Relaxed crystal structures

P4S3 (Pnma), relaxed in r2SCAN+rVV10:
{"group": "Pnma", "cell": {"a": 10.842, "b": 9.792, "c": 6.415}, "sites": [["P", "4c", 0.0825, 0.25, 0.1072], ["P", "4c", 0.3314, 0.25, 0.6827], ["P", "8d", 0.0681, 0.635, 0.7313], ["S", "4c", 0.5254, 0.25, 0.7058], ["S", "8d", 0.1912, 0.5854, 0.9731]]}

P3N5 (Imm2), relaxed in r2SCAN+rVV10:
{"group": "Imm2", "cell": {"a": 12.873, "b": 2.614, "c": 4.395}, "sites": [["P", "2a", 0, 0, 0.3114], ["P", "4c", 0.3182, 0, 0.456], ["N", "2b", 0, 0.5, 0.5111], ["N", "4c", 0.8961, 0, 0.0856], ["N", "4c", 0.2234, 0, 0.7266]]}

CdP8N14 (Cmce), relaxed in r2SCAN+rVV10:
{"group": "Cmce", "cell": {"a": 8.339, "b": 5.127, "c": 23.442}, "sites": [["Cd", "4a", 0, 0, 0], ["P", "16g", 0.327, 0.0185, 0.0836], ["P", "16g", 0.3237, 0.3226, 0.1909], ["N", "8f", 0, 0.4012, 0.0685], ["N", "16g", 0.3076, 0.3148, 0.0608], ["N", "16g", 0.2939, 0.0412, 0.1553], ["N", "8f", 0, 0.921, 0.184], ["N", "8e", 0.25, 0.2601, 0.25]]}

InP6N11 (C2/m), relaxed in r2SCAN+rVV10:
{"group": "C2/m", "cell": {"a": 4.973, "b": 8.317, "c": 9.254, "beta": 99.29}, "sites": [["In", "2b", 0, 0.5, 0], ["P", "4h", 0, 0.315, 0.5], ["P", "8j", 0.073, 0.1732, 0.2117], ["N", "2d", 0, 0.5, 0.5], ["N", "8j", 0.1642, 0.2129, 0.3855], ["N", "4i", 0.9273, 0, 0.1674], ["N", "8j", 0.355, 0.1868, 0.1442]]}

AlP6N11 (C2/m), relaxed in r2SCAN+rVV10:
{"group": "C2/m", "cell": {"a": 4.912, "b": 8.166, "c": 8.906, "beta": 98.52}, "sites": [["Al", "2b", 0, 0.5, 0], ["P", "4h", 0, 0.3137, 0.5], ["P", "8j", 0.0763, 0.1728, 0.2006], ["N", "2d", 0, 0.5, 0.5], ["N", "8j", 0.1662, 0.2118, 0.3807], ["N", "4i", 0.913, 0, 0.1548], ["N", "8j", 0.369, 0.1754, 0.1328]]}

GaP6N11 (Cm), relaxed in r2SCAN+rVV10:
{"group": "Cm", "cell": {"a": 4.944, "b": 8.155, "c": 8.975, "beta": 97.97}, "sites": [["Ga", "2a", 0.0279, 0.5, 0.0086], ["P", "4b", 0.002, 0.3148, 0.4996], ["P", "4b", 0.0816, 0.172, 0.2044], ["P", "4b", 0.9171, 0.1744, 0.7969], ["N", "2a", 0.0514, 0.5, 0.4814], ["N", "4b", 0.1616, 0.1996, 0.3846], ["N", "4b", 0.823, 0.2265, 0.6209], ["N", "2a", 0.9227, 0, 0.1536], ["N", "2a", 0.0688, 0, 0.8334], ["N", "4b", 0.3741, 0.178, 0.1384], ["N", "4b", 0.6295, 0.1792, 0.8672]]}

GaAlP12N22 (Pm), relaxed in r2SCAN+rVV10:
{"group": "Pm", "cell": {"a": 4.922, "b": 8.134, "c": 8.943, "beta": 98.36}, "sites": [["Ga", "1b", 0.0222, 0.5, 0.006], ["Al", "1a", 0.4932, 0, 0.0006], ["P", "2c", 0.0018, 0.3136, 0.5074], ["P", "2c", 0.501, 0.1834, 0.495], ["P", "2c", 0.0798, 0.1732, 0.204], ["P", "2c", 0.9201, 0.1713, 0.8007], ["P", "2c", 0.5807, 0.3278, 0.2035], ["P", "2c", 0.4209, 0.3245, 0.7974], ["N", "1b", 0.0175, 0.5, 0.5401], ["N", "1a", 0.5204, 0, 0.4522], ["N", "2c", 0.166, 0.2186, 0.3822], ["N", "2c", 0.8295, 0.2018, 0.6193], ["N", "2c", 0.6669, 0.3034, 0.3859], ["N", "2c", 0.3303, 0.2684, 0.6217], ["N", "1a", 0.9197, 0, 0.1602], ["N", "1a", 0.0859, 0, 0.8498], ["N", "1b", 0.4188, 0.5, 0.1535], ["N", "1b", 0.5739, 0.5, 0.8335], ["N", "2c", 0.3728, 0.1765, 0.1367], ["N", "2c", 0.6308, 0.1758, 0.8705], ["N", "2c", 0.8711, 0.3229, 0.1357], ["N", "2c", 0.1298, 0.3216, 0.8653]]}

ZnP6ON10 (C2/m), relaxed in r2SCAN+rVV10:
{"group": "C2/m", "cell": {"a": 4.959, "b": 8.149, "c": 9.205, "beta": 98.68}, "sites": [["Zn", "2a", 0, 0, 0], ["P", "4h", 0, 0.1959, 0.5], ["P", "8j", 0.0908, 0.3265, 0.2032], ["O", "2c", 0, 0, 0.5], ["N", "4i", 0.4422, 0, 0.169], ["N", "8j", 0.1212, 0.1818, 0.8573], ["N", "8j", 0.1774, 0.2882, 0.3849]]}

MgGaP12ON21 (P21/m), relaxed in r2SCAN+rVV10:
{"group": "P2_1/m", "cell": {"a": 4.947, "b": 8.165, "c": 18.258, "beta": 98.93}, "sites": [["Ga", "2e", 0.7696, 0.25, 0.0037], ["Mg", "2e", 0.7505, 0.25, 0.4991], ["P", "4f", 0.7635, 0.0612, 0.2493], ["P", "4f", 0.262, 0.9418, 0.2468], ["P", "4f", 0.8347, 0.9218, 0.1006], ["P", "4f", 0.3345, 0.0764, 0.0995], ["P", "4f", 0.6726, 0.9225, 0.396], ["P", "4f", 0.1736, 0.0747, 0.3958], ["O", "2e", 0.2721, 0.75, 0.2327], ["N", "2e", 0.7728, 0.25, 0.2509], ["N", "4f", 0.9263, 0.958, 0.189], ["N", "4f", 0.424, 0.0409, 0.1877], ["N", "2e", 0.6774, 0.75, 0.0785], ["N", "2e", 0.1752, 0.25, 0.0767], ["N", "4f", 0.1224, 0.9282, 0.0665], ["N", "4f", 0.625, 0.0716, 0.0673], ["N", "4f", 0.583, 0.9544, 0.3033], ["N", "4f", 0.0852, 0.0233, 0.3057], ["N", "2e", 0.8239, 0.75, 0.4154], ["N", "2e", 0.3201, 0.25, 0.4108], ["N", "4f", 0.388, 0.9327, 0.4279], ["N", "4f", 0.8847, 0.0676, 0.4257]]}

CaInP12ON21 (P21/m), relaxed in r2SCAN+rVV10:
{"group": "P2_1/m", "cell": {"a": 4.987, "b": 8.275, "c": 19.074, "beta": 100.66}, "sites": [["In", "2e", 0.7505, 0.25, 0.0004], ["Ca", "2e", 0.7467, 0.25, 0.4988], ["P", "4f", 0.7741, 0.0622, 0.2463], ["P", "4f", 0.2728, 0.9419, 0.245], ["P", "4f", 0.8329, 0.9227, 0.1035], ["P", "4f", 0.332, 0.0767, 0.103], ["P", "4f", 0.6977, 0.9238, 0.3879], ["P", "4f", 0.1983, 0.0744, 0.3877], ["O", "2e", 0.2813, 0.75, 0.2355], ["N", "2e", 0.7847, 0.25, 0.2444], ["N", "4f", 0.9307, 0.9563, 0.1889], ["N", "4f", 0.4287, 0.0383, 0.1878], ["N", "2e", 0.6834, 0.75, 0.0808], ["N", "2e", 0.1844, 0.25, 0.081], ["N", "4f", 0.111, 0.9362, 0.0704], ["N", "4f", 0.6124, 0.0636, 0.071], ["N", "4f", 0.5996, 0.9589, 0.2991], ["N", "4f", 0.1015, 0.0247, 0.3009], ["N", "2e", 0.8355, 0.75, 0.4049], ["N", "2e", 0.3326, 0.25, 0.401], ["N", "4f", 0.4247, 0.9422, 0.4202], ["N", "4f", 0.9216, 0.0591, 0.4184]]}

HgP6ON10 (C2/m), relaxed in r2SCAN+rVV10:
{"group": "C2/m", "cell": {"a": 5.001, "b": 8.269, "c": 9.645, "beta": 98.87}, "sites": [["Hg", "2a", 0, 0, 0], ["P", "4h", 0, 0.1954, 0.5], ["P", "8j", 0.0909, 0.3266, 0.217], ["O", "2c", 0, 0, 0.5], ["N", "4i", 0.4563, 0, 0.1861], ["N", "8j", 0.1281, 0.1903, 0.8428], ["N", "8j", 0.1772, 0.287, 0.3902]]}

CdP6ON10 (C2/m), relaxed in r2SCAN+rVV10:
{"group": "C2/m", "cell": {"a": 4.98, "b": 8.255, "c": 9.555, "beta": 100.18}, "sites": [["Cd", "2a", 0, 0, 0], ["P", "4h", 0, 0.1953, 0.5], ["P", "8j", 0.0784, 0.3265, 0.2132], ["O", "2c", 0, 0, 0.5], ["N", "4i", 0.4374, 0, 0.1794], ["N", "8j", 0.1412, 0.1882, 0.8466], ["N", "8j", 0.1716, 0.2885, 0.389]]}

P3N5 (Imm2), relaxed in r2SCAN:
{"group": "Imm2", "cell": {"a": 12.933, "b": 2.616, "c": 4.433}, "sites": [["P", "2a", 0, 0, 0.3114], ["P", "4c", 0.3177, 0, 0.4647], ["N", "2b", 0, 0.5, 0.5085], ["N", "4c", 0.8961, 0, 0.0883], ["N", "4c", 0.2249, 0, 0.7384]]}
